Relaxed structures: R-3m Sb(0001) on Pmna PdP2O6(210)

4 cells of Sb(0001) on 1 of PdP2O6(210), with [1-210] along [001]; the film is strained by +2.6% and −4.2% in the plane and +1.0% along its normal. The learned potential PET-MAD placed the film on the substrate, for up to three pairs of terminations. DFT then relaxed up to 6 Å on each side of the interface, with the rest of the substrate held and the rest of the film rigid, and the same atoms of each slab alone.

The interface (O60P20Pd10Sb32), relaxed in r2SCAN+rVV10:
122
Lattice="4.148 0 0 0 15.3867 0 0 0 46.08" pbc="T T F"
O 3.645 0.174 6.728
O 2.579 7.865 6.732
O 1.21 1.699 7.904
O 0.873 9.397 7.909
P 0.17 0.472 7.983
P 1.909 8.164 7.988
O 2.873 3.456 8.502
O 3.355 11.147 8.518
Pd 1.98 5.273 8.579
Pd 0.106 12.961 8.587
O 1.133 7.055 8.711
O 0.948 14.748 8.703
P 2.225 2.192 9.018
P 4.006 9.881 9.026
O 3.31 1.06 9.126
O 2.922 8.748 9.128
O 1.461 2.266 10.317
O 0.624 9.95 10.325
O 2.866 5.66 10.36
O 3.357 13.361 10.358
P 2.071 5.676 11.636
O 1.04 6.885 11.629
P 0.002 13.37 11.635
O 1.033 14.577 11.63
O 1.304 4.465 12.064
O 0.77 12.159 12.057
Pd 2.12 2.647 12.159
Pd 4.107 10.338 12.161
O 2.841 0.791 12.341
O 3.381 8.484 12.341
O 3.111 6.07 12.777
P 0 7.276 12.772
O 3.111 13.763 12.777
P 2.074 14.969 12.772
O 2.841 3.107 13.987
O 3.381 10.8 13.987
O 0.767 7.267 14.054
O 1.307 14.96 14.054
P 2.074 3.097 15.269
O 1.037 4.303 15.263
P 0 10.791 15.269
O 1.037 11.997 15.263
O 1.307 1.889 15.7
O 0.767 9.583 15.7
Pd 2.074 0.05 15.837
Pd 0 7.743 15.837
O 3.381 5.903 15.973
O 2.841 13.596 15.973
O 3.111 3.489 16.41
P 0 4.695 16.404
O 3.111 11.182 16.41
P 2.074 12.389 16.404
O 2.841 0.526 17.619
O 3.381 8.219 17.619
O 0.767 4.686 17.687
O 1.307 12.379 17.687
P 2.074 0.516 18.901
O 1.037 1.723 18.896
P 0 8.21 18.901
O 1.037 9.416 18.896
Pd 4.133 5.129 19.445
O 0.746 6.989 19.351
Pd 2.09 12.823 19.445
O 1.327 14.682 19.351
O 3.337 3.309 19.48
O 2.885 11.002 19.48
P 4.125 2.151 20.025
P 2.097 9.844 20.024
O 3.111 0.914 20.055
O 3.111 8.607 20.055
O 0.672 2.277 21.332
O 3.389 5.449 21.266
O 1.403 9.971 21.332
O 2.833 13.143 21.266
O 0.96 6.88 22.441
O 1.115 14.574 22.441
P 4.127 5.619 22.547
P 2.095 13.313 22.547
O 0.778 4.539 23.216
O 1.297 12.233 23.216
O 3.518 0.803 23.327
O 2.704 8.497 23.327
Pd 0.251 2.588 23.413
Pd 1.823 10.282 23.413
O 3.029 6.076 23.598
P 1.946 7.241 23.645
O 3.194 13.769 23.598
P 0.128 14.935 23.646
O 1.24 7.164 24.951
O 0.833 14.858 24.951
Sb 0.748 2.355 25.995
Sb 1.321 10.047 25.994
Sb 3.169 5.902 26.486
Sb 3.047 13.596 26.485
Sb 2.853 0.957 27.495
Sb 3.364 8.65 27.495
Sb 1.06 4.607 27.976
Sb 1.007 12.301 27.974
Sb 3.112 3.11 30.258
Sb 1.043 6.965 30.295
Sb 3.102 10.804 30.258
Sb 1.023 14.659 30.295
Sb 1.033 1.787 31.813
Sb 3.107 5.634 31.813
Sb 1.033 9.48 31.813
Sb 3.107 13.327 31.813
Sb 3.108 0.53 34.095
Sb 1.034 4.377 34.095
Sb 3.108 8.224 34.095
Sb 1.034 12.07 34.095
Sb 3.109 3.044 35.604
Sb 1.035 6.891 35.604
Sb 3.109 10.737 35.604
Sb 1.035 14.584 35.604
Sb 1.038 1.649 37.966
Sb 3.112 5.495 37.966
Sb 1.038 9.342 37.966
Sb 3.112 13.189 37.966
Sb 3.112 0.327 39.485
Sb 1.038 4.173 39.485
Sb 3.112 8.02 39.485
Sb 1.038 11.867 39.485

The strained slab of R-3m Sb(0001) alone (Sb32), relaxed in r2SCAN+rVV10:
32
Lattice="4.148 0 0 0 15.3867 0 0 0 26.88" pbc="T T F"
Sb 1.03 2.079 6.91
Sb 3.105 5.925 6.913
Sb 1.032 9.772 6.909
Sb 3.103 13.619 6.912
Sb 3.104 0.755 8.43
Sb 1.029 4.601 8.429
Sb 3.106 8.448 8.429
Sb 1.03 12.293 8.429
Sb 3.101 3.21 10.791
Sb 1.028 7.056 10.79
Sb 3.101 10.902 10.79
Sb 1.027 14.748 10.79
Sb 1.026 1.878 12.299
Sb 3.1 5.724 12.299
Sb 1.026 9.571 12.299
Sb 3.1 13.418 12.299
Sb 3.101 0.621 14.581
Sb 1.027 4.468 14.581
Sb 3.101 8.314 14.581
Sb 1.027 12.161 14.581
Sb 3.102 3.135 16.09
Sb 1.028 6.981 16.09
Sb 3.102 10.828 16.09
Sb 1.028 14.675 16.09
Sb 1.031 1.739 18.451
Sb 3.105 5.586 18.451
Sb 1.031 9.432 18.451
Sb 3.105 13.279 18.451
Sb 3.105 0.417 19.971
Sb 1.031 4.264 19.971
Sb 3.105 8.11 19.971
Sb 1.031 11.957 19.971
